Tetragonal SnZn2PAs from first principles

SnZn2PAs was modelled from PbZn2PAs (P4mm; itself a randomly generated crystal) by replacing Pb by Sn.

Method
The geometry is from PBE (VASP, 500 eV cutoff) under symmetry constraints. Values from the machine-learned potential PET-OMat-S follow a separate relaxation.

Computing times, on virtual CPUs of a shared server
Method | k-points | One run
PBE (VASP) | 9×9×5 | 66 s on 1 CPU
LAK (VASP) | 9×9×5 | 8.7 min on 1 CPU
PET-OMat-S | n/a | under 1 s on 1 CPU
One run is the wall time to compute the 5-atom cell from scratch, at fixed geometry with those k-points, plus any analysis of its bands, orbitals and charges, which differs between methods.

A machine-learned potential finds that this structure, once disturbed, distorts and gains at least 73 meV per atom. The formation energy's elemental references include orthorhombic P.

Structure
The crystal is tetragonal (P4mm). Its primitive cell in POSCAR format:
SnZn2PAs
1.0
4.144 0 0
0 4.144 0
0 0 6.7302
P Zn As Sn
1 2 1 1
Direct
0 0 0.824
0.5 0 0.5775
0 0.5 0.5775
0.5 0.5 0.3716
0.5 0.5 0.9496

Properties
Property | Method and value
Formation energy (eV/atom) | PBE gives 0.019, PET-OMat-S gives 0.011
Volume per atom (Å³) | PBE gives 23.12, PET-OMat-S gives 23.22

It has no band gap in PBE.

Stability
At 0 K, PET-OMat-S finds it unstable against strain.